Relaxed structures from a DFT study of gaseous FeCpCl; name: chloro(cyclopentadienyl)iron

They can include metastable forms and fragments. An ion may have rearranged or come apart. Learned potentials proposed many of the starting structures.

The neutral form of FeCpCl (5 C, 1 Cl, 1 Fe and 5 H atoms, quintet), relaxed in ωB97X-D3(BJ):
12
pbc="F F F"
Fe -0.481 0.31 1.281
C 0.335 1.048 -0.719
C -0.868 0.321 -0.915
C -0.648 -1.017 -0.478
C 0.693 -1.107 -0.011
C 1.296 0.168 -0.164
H 0.486 2.095 -0.938
H -1.787 0.711 -1.328
H -1.366 -1.823 -0.51
H 1.168 -1.99 0.39
H 2.306 0.429 0.12
Cl -1.135 0.856 3.271

The cation of FeCpCl (5 C, 1 Cl, 1 Fe and 5 H atoms, charge +1, quartet), relaxed in ωB97X-D3(BJ):
12
pbc="F F F"
Fe -0.468 0.289 1.283
C 0.379 1.064 -0.705
C -0.873 0.316 -0.886
C -0.664 -1.024 -0.485
C 0.662 -1.108 -0.01
C 1.307 0.203 -0.176
H 0.513 2.114 -0.926
H -1.794 0.731 -1.276
H -1.389 -1.824 -0.513
H 1.142 -1.988 0.4
H 2.325 0.434 0.109
Cl -1.141 0.795 3.185

The anion of FeCpCl (5 C, 1 Cl, 1 Fe and 5 H atoms, charge -1, quartet), relaxed in ωB97X-D3(BJ):
12
pbc="F F F"
Fe -0.502 0.268 1.34
C 0.354 1.041 -0.757
C -0.854 0.327 -0.937
C -0.654 -1.004 -0.474
C 0.687 -1.099 -0.001
C 1.302 0.167 -0.181
H 0.511 2.088 -0.981
H -1.768 0.722 -1.36
H -1.373 -1.81 -0.52
H 1.164 -1.987 0.39
H 2.313 0.427 0.102
Cl -1.181 0.859 3.379
